Relaxed surfaces of AuIrDy2 (Fm-3m)

Miller indices refer to the conventional cell with roughly a = 6.9 Å. A slab's termination, or an adsorbate's site, needn't be the most stable one. Unless it was free, the lattice is the bulk crystal's, which may come from another functional.

A (110) slab (6 Au, 12 Dy and 6 Ir atoms), relaxed in r2SCAN:
24
Lattice="4.9244 0 0 0 6.9641 0 0 0 27.6509" pbc="T T F"
Dy 2.462 1.779 7.644
Dy 2.462 5.185 7.644
Au 0 0 7.745
Ir 0 3.482 8.01
Ir 2.462 0 9.951
Au 2.462 3.482 10.08
Dy 0 1.731 10.151
Dy 0 5.233 10.151
Dy 2.462 1.735 12.569
Dy 2.462 5.23 12.569
Au 0 0 12.672
Ir 0 3.482 12.66
Ir 2.462 0 14.991
Au 2.462 3.482 14.979
Dy 0 1.748 15.081
Dy 0 5.217 15.081
Dy 2.462 1.751 17.5
Dy 2.462 5.213 17.5
Au 0 0 17.571
Ir 0 3.482 17.699
Ir 2.462 0 19.641
Au 2.462 3.482 19.906
Dy 0 1.703 20.007
Dy 0 5.261 20.007

A (111) slab (8 Au, 16 Dy and 8 Ir atoms), relaxed in r2SCAN:
32
Lattice="4.9244 0 0 0 8.5292 0 0 0 31.4229" pbc="T T F"
Au 0 8.525 7.902
Dy 2.462 7.055 8.626
Dy 0 2.873 8.71
Ir 2.462 1.467 9.83
Ir 0 5.644 9.822
Dy 0 -0.001 10.698
Dy 2.462 4.265 10.686
Au 0 2.837 11.641
Au 2.462 7.112 11.57
Dy 2.462 1.424 12.693
Dy 0 5.686 12.707
Ir 0 0.001 13.728
Ir 2.462 4.268 13.713
Dy 0 2.842 14.712
Dy 2.462 7.11 14.688
Au 2.462 1.415 15.704
Au 0 5.693 15.718
Dy 2.462 4.265 16.711
Dy 0 8.527 16.734
Ir 0 2.839 17.71
Ir 2.462 7.107 17.695
Dy 2.462 1.421 18.716
Dy 0 5.683 18.73
Au 2.462 4.271 19.782
Au 0 8.525 19.853
Dy 0 2.842 20.737
Dy 2.462 7.108 20.725
Ir 2.462 1.463 21.6
Ir 0 5.641 21.593
Dy 2.462 4.235 22.713
Dy 0 0.053 22.797
Au 2.462 7.112 23.521

A (331) slab (14 Au, 28 Dy and 14 Ir atoms), relaxed in r2SCAN:
56
Lattice="9.8487 0 0 2.4622 10.7324 0 0 0 26.5237" pbc="T T F"
Au 2.464 10.462 7.764
Dy 5.102 9.28 8.243
Dy 9.67 9.3 8.246
Dy 4.92 5.793 8.775
Dy 9.846 5.808 8.775
Ir 2.466 7.565 8.797
Ir 7.387 7.582 8.827
Au 2.447 3.981 9.258
Au 7.391 4.011 9.299
Dy 9.822 2.175 9.453
Dy 4.937 2.162 9.559
Ir 2.513 0.524 10.284
Ir 7.338 0.541 10.29
Dy 2.463 9.64 10.561
Dy 7.386 9.626 10.697
Au 4.908 7.902 10.817
Au 9.865 7.921 10.808
Dy 2.457 6.21 11.202
Dy 7.389 6.2 11.261
Ir 4.926 4.489 11.431
Ir 9.841 4.487 11.453
Dy 2.461 2.859 11.958
Dy 7.382 2.87 12.005
Au 9.848 1.291 12.331
Au 4.919 1.307 12.445
Dy 4.914 10.218 12.951
Dy 9.858 10.219 12.957
Ir 2.464 8.484 13.215
Ir 7.384 8.462 13.309
Dy 4.935 6.728 13.573
Dy 9.839 6.727 13.566
Au 2.468 4.906 14.079
Au 7.387 4.922 14.192
Dy 9.853 3.344 14.518
Dy 4.925 3.354 14.566
Ir 2.46 1.725 15.093
Ir 7.394 1.726 15.07
Dy 4.929 0.003 15.322
Dy 9.846 0.014 15.262
Au 4.941 9.044 15.706
Au 9.832 9.025 15.715
Dy 2.463 7.32 15.827
Dy 7.386 7.305 15.963
Ir 4.873 5.689 16.239
Ir 9.897 5.672 16.234
Dy 2.45 4.051 16.965
Dy 7.413 4.039 17.07
Au 9.844 2.202 17.225
Au 4.94 2.232 17.265
Dy 2.467 0.42 17.749
Dy 7.389 0.405 17.748
Ir 2.461 9.364 17.697
Ir 7.383 9.381 17.727
Dy 10.028 7.646 18.278
Dy 4.747 7.666 18.281
Au 7.384 6.484 18.76

A (211) slab (8 Au, 16 Dy and 8 Ir atoms), relaxed in r2SCAN:
32
Lattice="4.9244 0 0 0 12.0622 0 0 0 25.2908" pbc="T T F"
Dy 0 2.942 7.732
Dy 0 8.754 7.74
Au 0 11.9 7.713
Ir 0 5.86 8.085
Dy 2.462 5.123 9.049
Dy 2.462 11.166 8.987
Au 2.462 8.232 9.136
Ir 2.462 2.132 9.229
Ir 0 9.956 10.433
Dy 0 0.975 10.498
Au 0 3.904 10.47
Dy 0 6.973 10.603
Au 2.462 12.012 11.827
Dy 2.462 3.044 11.921
Dy 2.462 9.051 11.929
Ir 2.462 6.051 11.978
Ir 0 1.991 13.313
Dy 0 4.997 13.37
Dy 0 11.053 13.362
Au 0 8.092 13.464
Dy 2.462 1.069 14.688
Au 2.462 4.138 14.821
Dy 2.462 7.067 14.793
Ir 2.462 10.148 14.858
Ir 0 5.909 16.062
Dy 0 2.918 16.242
Au 0 11.871 16.155
Dy 0 8.938 16.303
Ir 2.462 2.181 17.206
Dy 2.462 5.1 17.558
Au 2.462 8.204 17.578
Dy 2.462 11.349 17.551
